Relaxed structures: P63/mmc SrIn2P2(0001) on Fd-3m Ge(111)

1 cell of SrIn2P2(0001) on 1 of Ge(111), with [1-210] along [10-1]; the film is strained by −2.6% and −2.6% in the plane and +1.8% along its normal. The learned potential PET-MAD placed the film on the substrate, for up to three pairs of terminations. DFT then relaxed up to 6 Å on each side of the interface, with the rest of the substrate held and the rest of the film rigid, and the same atoms of each slab alone.

The interface (14 Ge, 1 H, 6 In, 6 P and 3 Sr atoms), relaxed in r2SCAN+rVV10:
30
Lattice="4.0008 0 0 -2.0004 3.4648 0 0 0 64" pbc="T T F"
H 2.011 1.156 7.428
Ge 2.009 1.157 8.97
Ge 0.008 2.312 9.749
Ge 0.007 2.311 12.194
Ge 0.007 0.001 13.016
Ge 0 0 15.465
Ge 2 1.155 16.282
Ge 2 1.155 18.732
Ge 0 2.31 19.548
Ge 0 2.31 21.998
Ge 0 0 22.815
Ge 3.995 0.001 25.267
Ge 1.993 1.157 26.084
Ge 1.988 1.156 28.535
Ge -0.013 2.311 29.359
In -0.021 2.313 31.976
P 3.98 0.002 33.141
Sr 1.979 1.157 35.12
P -0.023 2.313 37.088
In 3.979 0.003 38.26
In 3.981 0.002 41.039
P -0.02 2.312 42.212
Sr 1.98 1.156 44.199
P 3.981 0.002 46.186
In -0.02 2.312 47.358
In -0.023 2.313 50.137
P 3.978 0.003 51.31
Sr 1.976 1.159 53.34
P -0.024 2.313 55.293
In 3.977 0.003 56.547

The strained slab of P63/mmc SrIn2P2(0001) alone (6 In, 6 P and 3 Sr atoms), relaxed in r2SCAN+rVV10:
15
Lattice="4.0008 0 0 -2.0004 3.4648 0 0 0 38.4" pbc="T T F"
In -0.024 2.312 6.943
P 3.977 0.002 8.113
Sr 1.976 1.157 10.113
P -0.024 2.311 12.09
In 3.978 0.001 13.261
In 3.98 0 16.04
P -0.021 2.31 17.213
Sr 1.98 1.155 19.2
P 3.98 0 21.187
In -0.021 2.31 22.359
In -0.024 2.311 25.138
P 3.977 0.001 26.311
Sr 1.975 1.157 28.341
P -0.025 2.312 30.295
In 3.976 0.002 31.548
